Relaxed point defects in Ga2InSb2As (Cmc21)

Each is one defect in a periodic cell, named by the atoms that it adds and removes. Nearby atoms may have rearranged, and its site needn't be the most stable one. Unless it was free, the lattice is the bulk crystal's, which may come from another functional.

Sb in place of one In atom (As16Ga32In15Sb33, charge +2), loosely relaxed in r2SCAN+rVV10:
96
Lattice="12.8268 -7.4441 0 -12.8268 -7.4441 0 0 -7.4441 -14.1757" pbc="T T T"
In 0 -8.621 -14.093
In 0.001 -16.063 -14.035
In -6.402 -12.341 -14.031
In 6.404 -12.341 -14.032
Sb -4.198 -16.09 -11.566
Sb 4.195 -16.089 -11.567
Sb -10.586 -12.299 -11.564
Sb -2.21 -12.338 -11.557
Sb 2.207 -12.338 -11.556
Sb 10.583 -12.299 -11.565
Sb -4.219 -8.633 -11.575
Sb 4.216 -8.633 -11.575
As -0.001 -16.16 -11.388
As -6.429 -12.475 -11.385
As 6.427 -12.475 -11.386
As -0.001 -8.797 -11.39
Ga -2.026 -17.248 -10.606
Ga 2.023 -17.249 -10.605
Ga -8.446 -13.634 -10.625
Ga -4.366 -13.589 -10.649
Ga 4.362 -13.589 -10.648
Ga 8.442 -13.633 -10.625
Ga -2.111 -9.863 -10.621
Ga 2.107 -9.863 -10.619
In -0.003 -13.689 -10.465
In -6.42 -9.995 -10.467
In 6.415 -9.995 -10.468
Sb -0.003 -6.268 -10.503
Sb -2.218 -17.402 -7.99
Sb 2.218 -17.403 -7.99
Sb -8.605 -13.719 -8
Sb -4.197 -13.71 -8.015
Sb 4.199 -13.711 -8.014
Sb 8.607 -13.719 -8.001
Sb -2.236 -9.998 -7.996
Sb 2.239 -9.999 -7.996
As 0 -13.581 -7.829
As -6.414 -9.862 -7.832
As 6.414 -9.863 -7.832
As -0.001 -6.134 -7.814
Ga -2.053 -12.481 -7.108
Ga 2.056 -12.481 -7.108
Ga -8.449 -8.733 -7.102
Ga -4.371 -8.748 -7.095
Ga 4.373 -8.749 -7.094
Ga 8.45 -8.732 -7.103
Ga -2.104 -4.993 -7.135
Ga 2.106 -4.994 -7.137
In 0.001 -16.052 -6.917
In -6.393 -12.337 -6.926
In 6.397 -12.338 -6.927
In 0.002 -8.691 -6.942
Sb -2.228 -12.343 -4.47
Sb 2.226 -12.344 -4.47
Sb -8.628 -8.62 -4.464
Sb -4.201 -8.626 -4.459
Sb 4.199 -8.626 -4.46
Sb 8.626 -8.621 -4.465
Sb -2.207 -4.908 -4.484
Sb 2.205 -4.907 -4.485
As 0 -16.192 -4.282
As -6.415 -12.468 -4.288
As 6.416 -12.468 -4.288
As 0 -8.739 -4.293
Ga -4.368 -13.587 -3.567
Ga 4.366 -13.586 -3.568
Ga -10.776 -9.864 -3.582
Ga -2.052 -9.868 -3.579
Ga 2.05 -9.869 -3.578
Ga 10.774 -9.863 -3.584
Ga -4.363 -6.146 -3.579
Ga 4.361 -6.145 -3.581
In -0.002 -13.701 -3.428
In -6.419 -9.988 -3.392
In 6.415 -9.987 -3.392
In -0.001 -6.264 -3.382
Sb -2.213 -9.982 -0.925
Sb 2.213 -9.982 -0.925
Sb -8.619 -6.267 -0.919
Sb -4.193 -6.264 -0.931
Sb 4.192 -6.264 -0.932
Sb 8.619 -6.268 -0.918
Sb -2.221 -2.557 -0.933
Sb 2.22 -2.556 -0.932
As 0 -13.589 -0.771
As -6.412 -9.862 -0.747
As 6.41 -9.861 -0.747
As -0.001 -6.136 -0.742
Ga -2.042 -12.476 -0.08
Ga 2.043 -12.476 -0.079
Ga 8.465 -8.75 -0.043
Ga -8.464 -8.749 -0.044
Ga -4.362 -8.742 -0.037
Ga 4.363 -8.742 -0.037
Ga -2.052 -5.027 -0.024
Ga 2.052 -5.027 -0.023

Ga in place of one Sb atom (As16Ga33In16Sb31, charge -2), relaxed in r2SCAN+rVV10:
96
Lattice="12.8268 -7.4441 0 -12.8268 -7.4441 0 0 -7.4441 -14.1757" pbc="T T T"
Ga 2.045 -19.916 -13.982
In 0.032 -16.087 -14.008
In -6.438 -12.361 -14.005
In 6.414 -12.347 -14.017
In 0.003 -8.598 -13.994
Sb -4.202 -16.078 -11.551
Sb -2.2 -12.352 -11.557
Sb 2.22 -12.351 -11.551
Ga -10.574 -12.33 -11.577
Sb 4.145 -16.093 -11.539
Sb 10.669 -12.396 -11.532
Sb -4.207 -8.629 -11.549
Sb 4.183 -8.574 -11.541
As 0.019 -16.212 -11.362
As -6.406 -12.507 -11.363
As 6.419 -12.474 -11.37
As -0.015 -8.719 -11.351
Ga 2.024 -17.527 -10.74
Ga -2.047 -17.337 -10.693
Ga -4.348 -13.591 -10.672
Ga 4.369 -13.616 -10.677
Ga 8.488 -13.579 -10.674
Ga -8.615 -13.451 -10.748
Ga -2.045 -9.868 -10.669
Ga 2.041 -9.859 -10.685
In 0.247 -6.165 -10.551
In 0.005 -13.736 -10.486
In -6.441 -10.008 -10.513
In 6.381 -9.981 -10.494
Sb 2.215 -17.445 -8.055
Sb -8.635 -13.713 -8.063
Sb -2.206 -17.441 -8.027
Sb -4.203 -13.712 -8.017
Sb 4.196 -13.72 -8.019
Sb 8.633 -13.717 -8.017
Sb -2.209 -9.99 -8.015
Sb 2.215 -9.985 -8.023
As -0.003 -6.143 -7.861
As 0 -13.591 -7.83
As -6.417 -9.871 -7.846
As 6.412 -9.861 -7.834
Ga -2.054 -12.472 -7.113
Ga 2.054 -12.463 -7.109
Ga -8.482 -8.766 -7.119
Ga -4.364 -8.755 -7.115
Ga 8.477 -8.752 -7.119
Ga 4.361 -8.722 -7.117
Ga -2.037 -5.037 -7.114
Ga 2.052 -5.032 -7.119
In 0.023 -16.09 -6.942
In -6.442 -12.362 -6.947
In 6.414 -12.351 -6.943
In 0.007 -8.602 -6.943
Sb -2.21 -12.35 -4.468
Sb 2.217 -12.348 -4.464
Sb -8.632 -8.625 -4.473
Sb -4.2 -8.629 -4.463
Sb 4.195 -8.626 -4.471
Sb 8.629 -8.629 -4.467
Sb -2.212 -4.904 -4.465
Sb 2.217 -4.907 -4.468
As 0.003 -16.196 -4.289
As -6.412 -12.474 -4.29
As 6.414 -12.475 -4.292
As 0.001 -8.756 -4.294
Ga -4.36 -13.591 -3.563
Ga -10.775 -9.876 -3.553
Ga -2.051 -9.87 -3.553
Ga 10.778 -9.869 -3.557
Ga -4.36 -6.145 -3.561
Ga 4.359 -6.147 -3.558
Ga 4.364 -13.597 -3.544
Ga 2.052 -9.863 -3.546
In 0 -13.714 -3.368
In -6.422 -9.989 -3.385
In 6.408 -9.989 -3.382
In 0.006 -6.271 -3.39
Sb -2.203 -9.995 -0.908
Sb 2.218 -10.04 -0.919
Sb -4.209 -6.263 -0.918
Sb 4.201 -6.274 -0.914
Sb 8.629 -6.268 -0.919
Sb -8.67 -6.247 -0.914
Sb -2.202 -2.54 -0.912
Sb 2.211 -2.534 -0.908
As 0.022 -13.566 -0.743
As -6.417 -9.861 -0.74
As 6.407 -9.869 -0.737
As 0.001 -6.153 -0.744
Ga -2.042 -12.484 0
Ga 4.342 -8.76 -0.006
Ga 8.464 -8.751 -0.021
Ga -8.464 -8.723 -0.007
Ga -4.356 -8.749 -0.023
Ga -2.05 -5.028 -0.027
Ga 2.052 -5.021 -0.023

Ga in place of one As atom (As15Ga33In16Sb32, charge -2), relaxed in r2SCAN+rVV10:
96
Lattice="12.8268 -7.4441 0 -12.8268 -7.4441 0 0 -7.4441 -14.1757" pbc="T T T"
In 0.002 -16.055 -14.013
In -6.415 -12.34 -14.012
In 6.419 -12.34 -14.011
In 0.003 -8.631 -14.026
Sb -10.646 -12.372 -11.56
Sb 10.648 -12.372 -11.56
Sb -4.197 -16.075 -11.535
Sb 4.198 -16.074 -11.535
Sb -2.211 -12.34 -11.548
Sb 2.213 -12.341 -11.548
Sb -4.191 -8.616 -11.531
Sb 4.192 -8.616 -11.531
As 0.002 -16.2 -11.363
As -6.415 -12.468 -11.372
As 6.42 -12.469 -11.371
As 0.002 -8.749 -11.415
Ga -4.36 -13.587 -10.654
Ga 4.361 -13.586 -10.655
Ga -2.052 -17.339 -10.638
Ga 2.052 -17.339 -10.637
Ga -8.483 -13.567 -10.641
Ga 8.486 -13.567 -10.638
Ga -2.033 -9.861 -10.634
Ga 2.034 -9.863 -10.634
In 0 -13.714 -10.467
In -6.405 -9.985 -10.462
In 6.405 -9.985 -10.461
In 0.001 -6.312 -10.342
Sb -2.258 -17.425 -7.992
Sb 2.259 -17.426 -7.991
Sb -8.602 -13.675 -7.996
Sb -4.184 -13.677 -8.01
Sb 4.185 -13.678 -8.01
Sb 8.605 -13.674 -7.994
Sb -2.167 -9.976 -7.987
Sb 2.17 -9.978 -7.988
As 0.001 -13.588 -7.817
As -6.399 -9.84 -7.816
As 6.402 -9.84 -7.815
Ga 0.001 -6.077 -7.799
Ga -2.046 -12.447 -7.113
Ga 2.049 -12.447 -7.112
Ga -8.455 -8.705 -7.134
Ga -4.328 -8.727 -7.135
Ga 4.331 -8.728 -7.136
Ga 8.458 -8.703 -7.132
Ga -2.012 -5.039 -7.137
Ga 2.016 -5.04 -7.138
In 0.001 -16.096 -6.957
In -6.391 -12.325 -6.932
In 6.394 -12.326 -6.933
In 0.003 -8.469 -6.929
Sb -2.215 -12.333 -4.459
Sb 2.216 -12.335 -4.458
Sb -8.629 -8.613 -4.478
Sb -4.189 -8.603 -4.472
Sb 4.19 -8.603 -4.473
Sb 8.63 -8.613 -4.476
Sb -2.241 -4.882 -4.477
Sb 2.242 -4.883 -4.477
As 0.002 -16.194 -4.289
As -6.409 -12.459 -4.276
As 6.412 -12.458 -4.276
As 0.002 -8.769 -4.269
Ga -4.36 -13.583 -3.563
Ga 4.361 -13.584 -3.563
Ga -10.769 -9.873 -3.561
Ga 10.77 -9.872 -3.56
Ga -2.048 -9.852 -3.547
Ga 2.049 -9.853 -3.547
Ga -4.356 -6.123 -3.547
Ga 4.357 -6.123 -3.546
In -0.001 -13.708 -3.382
In -6.407 -9.966 -3.395
In 6.406 -9.966 -3.395
In 0 -6.254 -3.435
Sb -2.218 -9.981 -0.909
Sb 2.222 -9.982 -0.91
Sb -8.627 -6.262 -0.921
Sb -4.203 -6.264 -0.904
Sb 4.204 -6.264 -0.903
Sb 8.629 -6.261 -0.921
Sb -2.22 -2.534 -0.921
Sb 2.223 -2.534 -0.922
As 0 -6.132 -0.764
As 0.001 -13.574 -0.738
As -6.416 -9.854 -0.74
As 6.418 -9.854 -0.74
Ga -2.059 -12.457 -0.005
Ga 2.063 -12.456 -0.006
Ga -8.465 -8.737 0
Ga -4.363 -8.742 -0.001
Ga 4.367 -8.743 -0.001
Ga 8.469 -8.736 -0.001
Ga -2.046 -5.018 -0.016
Ga 2.048 -5.017 -0.017
